Relaxed structures: P212121 Ag2GeO3(010) on P42/mnm MgSb2O6(101)

1 cell of Ag2GeO3(010) on 1 of MgSb2O6(101), with [100] along [010]; the film is strained by +0.0% and −1.3% in the plane and +0.9% along its normal. The learned potential PET-MAD placed the film on the substrate, for up to three pairs of terminations. DFT then relaxed up to 6 Å on each side of the interface, with the rest of the substrate held and the rest of the film rigid, and the same atoms of each slab alone.

The interface (28 Ag, 14 Ge, 10 Mg, 102 O and 20 Sb atoms), relaxed in r2SCAN+rVV10:
174
Lattice="4.6503 0 0 0 10.3565 0 0 0 60.48" pbc="T T F"
O 4.095 0.192 7.642
O 1.18 3.692 7.815
Mg 0.129 2.051 8.061
O 3.796 7.852 9.016
O 3.298 2.669 9.226
Sb 4.558 9.648 9.218
Sb 2.152 4.391 9.27
O 1.409 6.168 9.294
O 1.102 0.926 9.387
O 3.735 5.082 10.28
Sb 0.005 6.855 10.5
O 0.95 8.641 10.603
O 3.324 10.294 10.569
Sb 2.369 1.656 10.672
O 1.41 3.399 10.785
O 3.73 2.294 11.928
O 3.261 7.42 11.852
Mg 4.631 4.126 11.997
Mg 2.32 9.244 11.995
O 1.411 0.73 12.133
O 0.916 5.941 12.051
O 3.204 4.743 13.269
O 3.759 9.914 13.287
Sb 0 1.343 13.377
Sb 2.325 6.522 13.377
O 0.921 3.089 13.53
O 1.404 8.267 13.53
O 3.246 2.005 14.616
O 3.729 7.184 14.616
Sb 2.325 3.751 14.769
Sb 0 8.929 14.769
O 0.888 0.357 14.867
O 1.437 5.535 14.867
O 3.729 4.35 16.04
O 3.246 9.528 16.04
Mg 2.325 1.002 16.151
Mg 0 6.18 16.151
O 1.404 2.832 16.261
O 0.921 8.011 16.261
O 3.762 1.647 17.434
O 3.213 6.825 17.434
Sb 0 3.431 17.532
Sb 2.325 8.61 17.532
O 1.404 -0.001 17.685
O 0.921 5.177 17.685
O 3.246 4.093 18.771
O 3.729 9.271 18.771
Sb 0 0.661 18.924
Sb 2.325 5.839 18.924
O 0.888 2.445 19.022
O 1.437 7.623 19.022
O 3.246 1.26 20.195
O 3.729 6.438 20.195
Mg 2.325 3.09 20.306
Mg 0 8.268 20.306
O 1.404 4.92 20.417
O 0.921 10.098 20.417
O 3.762 3.735 21.59
O 3.213 8.914 21.59
Sb 2.325 0.341 21.687
Sb 0 5.519 21.687
O 1.404 2.087 21.84
O 0.921 7.265 21.84
O 3.73 1 22.932
O 3.234 6.174 22.897
Sb 4.641 2.741 23.092
Sb 2.337 7.928 23.066
O 0.865 4.526 23.195
O 1.444 9.711 23.174
O 3.748 8.527 24.328
O 3.233 3.324 24.384
Mg 2.308 5.155 24.432
Mg 0.012 0.007 24.473
O 1.418 7.006 24.541
O 0.923 1.844 24.601
O 3.762 5.861 25.617
O 3.223 0.596 25.783
Sb 0.041 7.63 25.806
Sb 2.336 2.37 25.91
O 0.969 9.35 25.98
O 1.467 4.161 26.135
O 3.806 3.016 27.059
Sb 4.52 4.814 27.073
O 3.309 8.273 27.074
O 0.931 6.553 27.23
Sb 2.325 10.002 27.294
O 1.468 1.418 27.427
Mg 2.444 7.066 28.446
O 3.43 5.344 28.491
O 3.604 0.16 28.737
O 1.329 8.932 28.655
Ag 0.052 2.315 29.368
Ge 4.529 9.303 29.639
O 3.625 7.824 29.901
O 1.31 4.224 29.985
Ag 0.318 6.106 30.159
O 0.391 9.794 31.215
Ag 1.836 0.911 31.273
O 3.211 2.491 31.385
Ge 2.25 3.946 31.405
Ag 2.088 7.799 31.573
O 3.354 5.29 31.828
O 1.112 3.933 32.818
Ge 4.58 5.228 33.134
O 0.746 6.784 33.1
Ag 4.417 1.731 33.225
Ag 4.153 8.543 33.235
O 2.828 10.19 33.419
O 3.813 5.005 34.661
Ag 2.261 6.929 34.794
Ag 2.59 3.28 34.939
Ge 2.085 0.076 34.957
O 1.225 1.588 35.031
O 0.889 9.141 35.252
O 3.215 0.046 36.341
O 3.551 7.598 36.563
Ge 4.409 9.111 36.636
Ag 0.264 5.904 36.654
Ag 4.587 2.26 36.797
O 1.496 4.186 36.934
O 0.539 9.366 38.157
Ag 2.094 7.437 38.294
Ag 1.77 0.728 38.437
O 3.133 2.419 38.532
Ge 2.271 3.931 38.458
O 3.466 5.222 38.751
O 1.142 3.964 39.844
Ge 4.596 5.254 40.135
O 0.801 6.768 40.059
Ag 4.09 8.456 40.152
Ag 4.418 1.75 40.298
O 2.864 10.174 40.432
O 3.813 5.005 41.657
Ag 2.261 6.929 41.79
Ag 2.59 3.28 41.935
Ge 2.085 0.076 41.953
O 1.225 1.588 42.027
O 0.889 9.141 42.248
O 3.215 0.046 43.337
O 3.551 7.598 43.559
Ge 4.409 9.111 43.632
Ag 0.264 5.904 43.65
Ag 4.587 2.26 43.794
O 1.496 4.186 43.931
O 0.539 9.366 45.153
Ag 2.094 7.437 45.29
Ag 1.77 0.728 45.433
O 3.133 2.419 45.528
Ge 2.271 3.931 45.454
O 3.466 5.222 45.747
O 1.142 3.964 46.84
Ge 4.596 5.254 47.131
O 0.801 6.768 47.055
Ag 4.09 8.456 47.148
Ag 4.418 1.75 47.294
O 2.864 10.174 47.428
O 3.793 4.978 48.629
Ag 2.227 6.939 48.811
Ag 2.532 3.309 48.907
Ge 2.112 0.085 48.957
O 1.251 1.599 49.043
O 0.945 9.135 49.242
O 3.3 0.079 50.309
O 3.574 7.619 50.502
Ge 4.454 9.1 50.626
Ag 0.107 5.867 50.733
Ag 4.398 2.241 50.809
O 1.192 4.057 50.975
O 0.667 9.322 52.115
Ge 2.353 4.085 52.251
Ag 1.839 7.436 52.335
Ag 1.725 0.801 52.376
O 2.929 2.536 52.696
O 2.902 5.577 52.803

The strained slab of P212121 Ag2GeO3(010) alone (28 Ag, 14 Ge and 42 O atoms), relaxed in r2SCAN+rVV10:
84
Lattice="4.6503 0 0 0 10.3565 0 0 0 38.4" pbc="T T F"
O 3.753 0.421 7.448
O 3.738 7.747 7.572
Ag 0.177 2.289 7.921
Ag 0.305 6.011 7.884
Ge 4.321 9.295 8.008
O 1.37 4.178 8.13
O 0.859 9.259 9.255
Ag 1.927 0.722 9.512
Ag 2.279 7.433 9.456
Ge 2.225 3.952 9.622
O 3.115 2.474 9.739
O 3.377 5.293 9.928
O 1.084 3.986 11
O 0.774 6.808 11.196
Ge 4.565 5.292 11.283
Ag 4.147 8.52 11.338
Ag 4.454 1.781 11.422
O 2.882 10.186 11.603
O 3.811 5.03 12.811
Ag 2.26 6.954 12.944
Ge 2.083 0.101 13.107
Ag 2.588 3.304 13.089
O 1.224 1.613 13.181
O 0.888 9.166 13.402
O 3.213 0.07 14.491
O 3.549 7.622 14.713
Ag 0.263 5.929 14.804
Ge 4.408 9.135 14.786
Ag 4.585 2.284 14.947
O 1.494 4.211 15.085
O 0.537 9.39 16.307
Ag 2.092 7.461 16.444
Ag 1.768 0.753 16.587
Ge 2.27 3.955 16.608
O 3.131 2.443 16.683
O 3.465 5.246 16.901
O 1.141 3.988 17.994
O 0.8 6.792 18.209
Ge 4.594 5.279 18.285
Ag 4.089 8.481 18.302
Ag 4.417 1.775 18.448
O 2.863 10.198 18.582
O 3.811 5.03 19.807
Ag 2.26 6.954 19.94
Ge 2.083 0.101 20.103
Ag 2.588 3.304 20.085
O 1.224 1.613 20.177
O 0.888 9.166 20.398
O 3.213 0.07 21.488
O 3.549 7.622 21.709
Ag 0.263 5.929 21.8
Ge 4.408 9.135 21.782
Ag 4.585 2.284 21.944
O 1.494 4.211 22.081
O 0.537 9.39 23.303
Ag 2.092 7.461 23.44
Ag 1.768 0.753 23.584
Ge 2.27 3.955 23.605
O 3.131 2.443 23.679
O 3.465 5.246 23.897
O 1.141 3.988 24.99
O 0.8 6.792 25.205
Ge 4.594 5.279 25.282
Ag 4.089 8.481 25.299
Ag 4.417 1.775 25.444
O 2.863 10.198 25.579
O 3.791 5.003 26.78
Ag 2.226 6.964 26.961
Ge 2.111 0.11 27.107
Ag 2.531 3.334 27.057
O 1.249 1.623 27.193
O 0.943 9.159 27.392
O 3.299 0.103 28.459
O 3.572 7.643 28.652
Ge 4.452 9.124 28.776
Ag 0.106 5.891 28.883
Ag 4.397 2.265 28.959
O 1.19 4.081 29.125
O 0.665 9.346 30.265
Ge 2.351 4.109 30.401
Ag 1.724 0.826 30.526
Ag 1.837 7.46 30.485
O 2.928 2.561 30.846
O 2.901 5.602 30.954

The interface (28 Ag, 14 Ge, 10 Mg, 102 O and 20 Sb atoms), relaxed in r2SCAN+rVV10:
174
Lattice="4.6503 0 0 0 10.3565 0 0 0 60.48" pbc="T T F"
O 4.095 0.192 6.896
O 1.18 3.692 7.069
Mg 0.129 2.051 7.315
O 3.796 7.852 8.27
O 3.298 2.669 8.48
Sb 2.152 4.391 8.524
O 1.409 6.168 8.548
Sb 4.558 9.648 8.472
O 1.102 0.926 8.641
O 3.735 5.082 9.534
Sb 0.005 6.855 9.754
O 3.324 10.294 9.823
Sb 2.369 1.656 9.927
O 0.95 8.641 9.857
O 1.41 3.399 10.039
O 3.261 7.42 11.106
O 3.73 2.294 11.182
Mg 2.32 9.244 11.249
Mg 4.631 4.126 11.251
O 0.916 5.941 11.305
O 1.411 0.73 11.387
O 3.204 4.743 12.523
O 3.759 9.914 12.541
Sb 0 1.343 12.631
Sb 2.325 6.522 12.631
O 0.921 3.089 12.784
O 1.404 8.267 12.784
O 3.246 2.005 13.87
O 3.729 7.184 13.87
Sb 2.325 3.751 14.023
Sb 0 8.929 14.023
O 0.888 0.357 14.121
O 1.437 5.535 14.121
O 3.729 4.35 15.294
O 3.246 9.528 15.294
Mg 2.325 1.002 15.405
Mg 0 6.18 15.405
O 1.404 2.832 15.516
O 0.921 8.011 15.516
O 3.762 1.647 16.688
O 3.213 6.825 16.688
Sb 0 3.431 16.786
Sb 2.325 8.61 16.786
O 1.404 -0.001 16.939
O 0.921 5.177 16.939
O 3.246 4.093 18.025
O 3.729 9.271 18.025
Sb 0 0.661 18.178
Sb 2.325 5.839 18.178
O 0.888 2.445 18.276
O 1.437 7.623 18.276
O 3.246 1.26 19.449
O 3.729 6.438 19.449
Mg 2.325 3.09 19.56
Mg 0 8.268 19.56
O 1.404 4.92 19.671
O 0.921 10.098 19.671
O 3.762 3.735 20.843
O 3.213 8.914 20.843
Sb 2.325 0.341 20.941
Sb 0 5.519 20.941
O 1.404 2.087 21.094
O 0.921 7.265 21.094
O 3.726 1.011 22.187
O 3.245 6.18 22.172
Sb 0.006 2.753 22.34
Sb 2.326 7.924 22.322
O 0.886 4.534 22.437
O 1.441 9.713 22.427
O 3.238 3.341 23.597
O 3.722 8.526 23.591
Mg 4.636 0 23.696
Mg 2.322 5.183 23.733
O 1.412 7.02 23.815
O 0.929 1.837 23.854
O 3.799 5.807 24.961
O 3.238 0.639 25.066
Sb 2.347 2.454 25.122
Sb 4.637 7.581 25.072
O 0.896 9.352 25.208
O 1.406 4.183 25.317
O 3.322 8.329 26.344
O 3.69 3.119 26.368
Sb 2.232 9.979 26.435
Sb 4.636 4.845 26.529
O 1.458 1.461 26.65
O 0.898 6.699 26.573
O 3.227 5.614 27.656
Mg 2.292 7.359 27.888
O 1.81 9.367 28.154
O 0.612 4.406 28.317
Ag 2.198 2.526 28.38
Ge 3.79 5.135 29.349
Ag 0.01 1.615 29.701
O 2.597 6.597 29.732
O 3.113 3.619 29.928
O 0.197 5.471 30.764
O 0.55 8.269 30.849
Ag 1.87 9.911 30.85
Ge 1.393 6.758 31.028
O 3.224 1.095 31.323
Ag 1.553 3.308 31.371
O 2.147 6.496 32.566
Ag 3.755 8.34 32.593
Ag 3.425 4.796 32.847
Ge 3.941 1.439 32.862
O 0.077 2.998 32.929
O 0.48 0.16 33.16
O 2.809 1.436 34.231
Ge 1.615 0.144 34.525
Ag 1.11 7.294 34.543
O 2.474 8.988 34.452
Ag 1.438 3.65 34.687
O 4.528 5.576 34.824
O 0.835 0.399 36.047
Ag 3.93 8.827 36.184
Ag 4.255 2.118 36.327
Ge 3.753 5.321 36.348
O 2.892 3.809 36.422
O 2.558 6.612 36.64
O 0.232 5.354 37.733
O 0.573 8.158 37.948
Ge 1.429 6.644 38.025
Ag 1.934 9.846 38.042
Ag 1.606 3.14 38.188
O 3.16 1.207 38.322
O 2.212 6.395 39.546
Ag 3.763 8.319 39.679
Ge 3.94 1.466 39.843
Ag 3.435 4.67 39.825
O 0.149 2.978 39.916
O 0.485 0.175 40.137
O 2.809 1.436 41.227
O 2.474 8.988 41.448
Ge 1.615 0.144 41.521
Ag 1.11 7.294 41.54
Ag 1.438 3.65 41.683
O 4.528 5.576 41.82
O 0.835 0.399 43.043
Ag 3.93 8.827 43.18
Ag 4.255 2.118 43.323
Ge 3.753 5.321 43.344
O 2.892 3.809 43.418
O 2.558 6.612 43.636
O 0.232 5.354 44.73
O 0.573 8.158 44.944
Ge 1.429 6.644 45.021
Ag 1.934 9.846 45.038
Ag 1.606 3.14 45.184
O 3.16 1.207 45.318
O 2.212 6.395 46.542
Ag 3.763 8.319 46.676
Ge 3.94 1.466 46.839
Ag 3.435 4.67 46.821
O 0.149 2.978 46.913
O 0.485 0.175 47.133
O 2.8 1.413 48.196
O 2.365 8.916 48.414
Ge 1.613 0.136 48.506
Ag 1.064 7.097 48.518
Ag 1.412 3.661 48.763
O 4.392 5.457 48.945
O 0.89 0.467 50.045
Ag 3.866 8.6 49.951
Ag 4.193 2.047 50.365
O 2.827 3.623 50.52
Ge 3.615 5.17 50.482
O 2.373 6.449 50.664
O 0.488 8.267 51.663
Ag 2.119 9.885 51.677
O 0.035 5.378 51.876
Ge 1.232 6.659 52.032
Ag 3.562 7.968 53.079
O 1.883 6.888 53.605

The strained slab of P212121 Ag2GeO3(010) alone (28 Ag, 14 Ge and 42 O atoms), relaxed in r2SCAN+rVV10:
84
Lattice="4.6503 0 0 0 10.3565 0 0 0 40.32" pbc="T T F"
O 4.236 5.088 7.253
Ag 1.251 3.959 7.767
Ge 3.581 5.281 8.829
O 2.383 6.561 8.98
Ag 4.47 2.03 9.166
O 2.852 3.675 9.192
O 0.068 5.488 10.2
O 0.521 8.316 10.325
Ge 1.31 6.768 10.373
Ag 1.873 9.903 10.489
O 3.239 1.114 10.8
Ag 1.565 3.324 10.882
O 2.09 6.489 11.907
Ag 3.748 8.278 12.074
Ge 3.959 1.44 12.341
Ag 3.409 4.84 12.328
O 0.073 3.013 12.422
O 0.491 0.156 12.646
O 2.828 1.408 13.708
O 2.492 8.96 13.929
Ge 1.634 0.116 14.002
Ag 1.129 7.266 14.02
Ag 1.456 3.622 14.164
O 4.547 5.548 14.301
O 0.854 0.371 15.524
Ag 3.949 8.799 15.661
Ag 4.273 2.09 15.804
Ge 3.772 5.293 15.825
O 2.91 3.781 15.899
O 2.577 6.584 16.117
O 0.251 5.326 17.21
O 0.591 8.13 17.425
Ge 1.448 6.616 17.502
Ag 1.953 9.818 17.519
Ag 1.625 3.112 17.665
O 3.179 1.18 17.799
O 2.23 6.367 19.023
Ag 3.782 8.291 19.156
Ge 3.958 1.438 19.32
Ag 3.454 4.642 19.302
O 0.168 2.95 19.393
O 0.503 0.147 19.614
O 2.828 1.408 20.704
O 2.492 8.96 20.925
Ge 1.634 0.116 20.998
Ag 1.129 7.266 21.017
Ag 1.456 3.622 21.16
O 4.547 5.548 21.297
O 0.854 0.371 22.52
Ag 3.949 8.799 22.657
Ag 4.273 2.09 22.8
Ge 3.772 5.293 22.821
O 2.91 3.781 22.895
O 2.577 6.584 23.113
O 0.251 5.326 24.206
O 0.591 8.13 24.421
Ge 1.448 6.616 24.498
Ag 1.953 9.818 24.515
Ag 1.625 3.112 24.661
O 3.179 1.18 24.795
O 2.23 6.367 26.02
Ag 3.782 8.291 26.153
Ge 3.958 1.438 26.316
Ag 3.454 4.642 26.298
O 0.168 2.95 26.39
O 0.503 0.147 26.611
O 2.819 1.386 27.673
O 2.383 8.888 27.891
Ge 1.632 0.108 27.983
Ag 1.083 7.069 27.994
Ag 1.431 3.633 28.239
O 4.41 5.429 28.421
Ag 3.885 8.572 29.428
O 0.909 0.439 29.522
Ag 4.212 2.019 29.842
O 2.846 3.596 29.997
Ge 3.634 5.142 29.959
O 2.391 6.421 30.141
O 0.507 8.239 31.14
Ag 2.138 9.857 31.154
O 0.054 5.35 31.353
Ge 1.251 6.631 31.509
Ag 3.58 7.941 32.556
O 1.902 6.86 33.082
